Relaxed structures: P63/mmc Mg(0001) on I4/mmm HfH2(101)

13 cells of Mg(0001) on 12 of HfH2(101), with [4-510] along [3-1-3]; the film is strained by +2.3% and +0.6% in the plane and −0.6% along its normal. The learned potential PET-MAD placed the film on the substrate, for up to three pairs of terminations. DFT then relaxed up to 6 Å on each side of the interface, with the rest of the substrate held and the rest of the film rigid, and the same atoms of each slab alone.

The interface (H96Hf48Mg65), relaxed in r2SCAN+rVV10:
209
Lattice="-6.1077 5.8513 0 -7.3137 -11.7026 0 0 0 35.84" pbc="T T F"
H -11.005 -7.361 6.878
H -7.751 -7.361 6.878
H -12.432 -4.435 6.878
H -9.177 -4.435 6.878
H -5.922 -4.435 6.878
H -10.603 -1.51 6.878
H -7.349 -1.51 6.878
H -4.094 -1.51 6.878
H -8.775 1.416 6.878
H -5.52 1.416 6.878
H -2.265 1.416 6.878
H -6.947 4.342 6.878
Hf -7.924 -9.292 7.689
Hf -12.605 -6.366 7.689
Hf -9.351 -6.366 7.689
Hf -6.096 -6.366 7.689
Hf -10.777 -3.441 7.689
Hf -7.522 -3.441 7.689
Hf -4.267 -3.441 7.689
Hf -8.949 -0.515 7.689
Hf -5.694 -0.515 7.689
Hf -2.439 -0.515 7.689
Hf -7.12 2.411 7.689
Hf -3.865 2.411 7.689
H -9.57 -8.266 8.375
H -6.315 -8.266 8.375
H -10.997 -5.34 8.375
H -7.742 -5.34 8.375
H -4.487 -5.34 8.375
H -9.168 -2.415 8.375
H -5.913 -2.415 8.375
H -2.658 -2.415 8.375
H -7.34 0.511 8.375
H -4.085 0.511 8.375
H -0.83 0.511 8.375
H -5.511 3.437 8.375
H -8.155 -9.146 9.706
H -12.836 -6.221 9.706
H -9.582 -6.221 9.706
H -6.327 -6.221 9.706
H -11.008 -3.295 9.706
H -7.753 -3.295 9.706
H -4.498 -3.295 9.706
H -9.18 -0.369 9.706
H -5.925 -0.369 9.706
H -2.67 -0.369 9.706
H -7.351 2.556 9.706
H -4.096 2.556 9.706
Hf -9.784 -8.129 10.442
Hf -6.529 -8.129 10.442
Hf -11.211 -5.203 10.442
Hf -7.956 -5.203 10.442
Hf -4.701 -5.203 10.442
Hf -9.382 -2.277 10.442
Hf -6.128 -2.277 10.442
Hf -2.873 -2.277 10.442
Hf -7.554 0.648 10.442
Hf -4.299 0.648 10.442
Hf -1.044 0.648 10.442
Hf -5.726 3.574 10.442
H -6.726 -10.038 11.111
H -11.407 -7.113 11.111
H -8.152 -7.113 11.111
H -4.897 -7.113 11.111
H -9.579 -4.187 11.111
H -6.324 -4.187 11.111
H -3.069 -4.187 11.111
H -7.75 -1.261 11.111
H -4.495 -1.261 11.111
H -1.241 -1.261 11.111
H -5.922 1.664 11.111
H -2.667 1.664 11.111
H -9.985 -7.986 12.473
H -6.731 -7.984 12.471
H -11.411 -5.058 12.473
H -8.149 -5.061 12.472
H -4.898 -5.064 12.47
H -9.578 -2.136 12.466
H -6.328 -2.142 12.474
H -3.071 -2.137 12.47
H -7.756 0.788 12.474
H -4.496 0.788 12.466
H -1.244 0.787 12.469
H -5.921 3.712 12.469
Hf -6.942 -9.885 13.145
Hf -11.616 -6.961 13.148
Hf -8.369 -6.96 13.149
Hf -5.108 -6.964 13.143
Hf -9.786 -4.039 13.142
Hf -3.283 -4.036 13.146
Hf -7.959 -1.112 13.149
Hf -4.708 -1.114 13.143
Hf -1.446 -1.119 13.145
Hf -6.134 1.809 13.145
Hf -2.876 1.817 13.144
Hf -6.526 -4.045 13.157
H -13.222 -5.955 13.84
H -11.394 -3.035 13.838
H -8.138 -3.039 13.841
H -9.57 -0.107 13.847
H -3.061 -0.115 13.83
H -7.743 2.814 13.848
H -4.485 2.821 13.839
H -8.549 -8.88 13.854
H -9.975 -5.955 13.86
H -6.715 -5.961 13.851
H -4.884 -3.03 13.86
H -6.312 -0.109 13.854
H -7.057 -9.778 15.189
H -11.727 -6.865 15.197
H -8.485 -6.886 15.165
H -5.237 -6.899 15.186
H -9.861 -3.954 15.182
H -6.638 -3.959 15.207
H -3.378 -3.947 15.174
H -8.084 -0.989 15.183
H -4.794 -1.026 15.193
H -1.55 -1.024 15.185
H -6.268 1.866 15.168
H -3.014 1.932 15.185
Hf -8.712 -8.753 15.923
Hf -10.054 -5.867 15.936
Hf -6.878 -5.915 15.907
Hf -13.347 -5.827 15.892
Hf -11.491 -2.98 15.881
Hf -8.242 -2.88 15.883
Hf -4.968 -2.943 15.93
Hf -9.739 0.019 15.898
Hf -6.436 -0.036 15.919
Hf -3.151 0.025 15.863
Hf -7.856 2.894 15.917
Hf -4.683 2.912 15.88
H -10.331 -7.803 16.543
H -6.993 -7.84 16.517
H -11.673 -4.892 16.533
H -5.241 -4.882 16.524
H -8.413 -4.815 16.522
H -6.572 -1.953 16.53
H -9.862 -1.927 16.499
H -3.318 -1.914 16.523
H -8.039 0.967 16.518
H -4.778 0.972 16.494
H -1.515 1.021 16.529
H -6.234 3.952 16.508
Mg -6.784 4.332 18.548
Mg -8.22 -10.172 18.62
Mg -8.48 -6.927 18.597
Mg -11.574 -5.556 18.612
Mg -5.757 -5.026 18.61
Mg -9.014 -3.937 18.615
Mg -3.263 -3.41 18.62
Mg -6.25 -1.984 18.612
Mg -6.369 1.372 18.633
Mg -8.93 -0.771 18.714
Mg -3.59 2.916 18.707
Mg -5.635 -8.08 18.813
Mg -3.735 -0.296 18.828
Mg -6.378 -9.954 21.245
Mg -9.238 -8.617 21.237
Mg -9.645 -5.506 21.211
Mg -4.025 -5.064 21.21
Mg -7.009 -3.651 21.198
Mg -7.176 -0.474 21.226
Mg -1.714 -0.06 21.229
Mg -7.573 2.655 21.21
Mg -4.919 4.42 21.196
Mg -6.715 -6.757 21.264
Mg -9.858 -2.32 21.267
Mg -4.365 -1.945 21.267
Mg -4.608 1.312 21.274
Mg -8.229 -10.094 23.791
Mg -5.601 -8.294 23.791
Mg -8.513 -6.944 23.791
Mg -11.425 -5.593 23.791
Mg -5.886 -5.143 23.791
Mg -8.797 -3.793 23.791
Mg -3.258 -3.343 23.791
Mg -6.17 -1.993 23.791
Mg -9.082 -0.642 23.791
Mg -3.543 -0.192 23.791
Mg -6.454 1.158 23.791
Mg -3.827 2.958 23.791
Mg -6.739 4.309 23.791
Mg -6.392 -9.954 26.371
Mg -9.303 -8.604 26.371
Mg -6.676 -6.803 26.371
Mg -9.588 -5.453 26.371
Mg -4.048 -5.003 26.371
Mg -6.96 -3.652 26.371
Mg -9.872 -2.302 26.371
Mg -4.333 -1.852 26.371
Mg -7.244 -0.502 26.371
Mg -1.705 -0.052 26.371
Mg -4.617 1.299 26.371
Mg -7.529 2.649 26.371
Mg -4.901 4.449 26.371
Mg -8.227 -10.095 28.969
Mg -5.6 -8.295 28.969
Mg -8.511 -6.944 28.969
Mg -11.423 -5.594 28.969
Mg -5.884 -5.144 28.969
Mg -8.796 -3.794 28.969
Mg -3.256 -3.343 28.969
Mg -6.168 -1.993 28.969
Mg -9.08 -0.643 28.969
Mg -3.541 -0.193 28.969
Mg -6.452 1.157 28.969
Mg -3.825 2.958 28.969
Mg -6.737 4.308 28.969

The strained slab of P63/mmc Mg(0001) alone (Mg65), relaxed in r2SCAN+rVV10:
65
Lattice="-6.1077 5.8513 0 -7.3137 -11.7026 0 0 0 24" pbc="T T F"
Mg -8.193 -10.104 6.825
Mg -5.566 -8.306 6.828
Mg -8.478 -6.953 6.824
Mg -11.389 -5.604 6.824
Mg -5.85 -5.154 6.825
Mg -8.761 -3.803 6.824
Mg -3.226 -3.352 6.824
Mg -6.138 -2.001 6.823
Mg -9.044 -0.652 6.825
Mg -3.505 -0.201 6.828
Mg -6.42 1.149 6.825
Mg -3.792 2.95 6.825
Mg -6.703 4.298 6.825
Mg -6.364 -9.968 9.424
Mg -9.276 -8.618 9.422
Mg -6.65 -6.817 9.422
Mg -9.563 -5.468 9.422
Mg -4.023 -5.019 9.423
Mg -6.935 -3.666 9.422
Mg -9.844 -2.316 9.424
Mg -4.307 -1.867 9.422
Mg -7.216 -0.514 9.424
Mg -1.678 -0.065 9.423
Mg -4.59 1.285 9.424
Mg -7.506 2.636 9.422
Mg -4.877 4.435 9.423
Mg -8.193 -10.104 11.999
Mg -5.566 -8.303 11.999
Mg -8.478 -6.953 11.999
Mg -11.39 -5.602 11.999
Mg -5.85 -5.152 11.999
Mg -8.762 -3.802 11.999
Mg -3.223 -3.352 11.999
Mg -6.135 -2.002 11.999
Mg -9.046 -0.651 11.999
Mg -3.507 -0.201 11.999
Mg -6.419 1.149 11.999
Mg -3.792 2.949 11.999
Mg -6.703 4.3 11.999
Mg -6.356 -9.963 14.579
Mg -9.268 -8.613 14.579
Mg -6.64 -6.812 14.579
Mg -9.552 -5.462 14.579
Mg -4.013 -5.012 14.579
Mg -6.925 -3.662 14.579
Mg -9.836 -2.311 14.579
Mg -4.297 -1.861 14.579
Mg -7.209 -0.511 14.579
Mg -1.67 -0.061 14.579
Mg -4.582 1.289 14.579
Mg -7.493 2.64 14.579
Mg -4.866 4.44 14.579
Mg -8.192 -10.104 17.177
Mg -5.564 -8.304 17.177
Mg -8.476 -6.953 17.177
Mg -11.388 -5.603 17.177
Mg -5.849 -5.153 17.177
Mg -8.76 -3.803 17.177
Mg -3.221 -3.353 17.177
Mg -6.133 -2.002 17.177
Mg -9.044 -0.652 17.177
Mg -3.505 -0.202 17.177
Mg -6.417 1.148 17.177
Mg -3.79 2.949 17.177
Mg -6.701 4.299 17.177
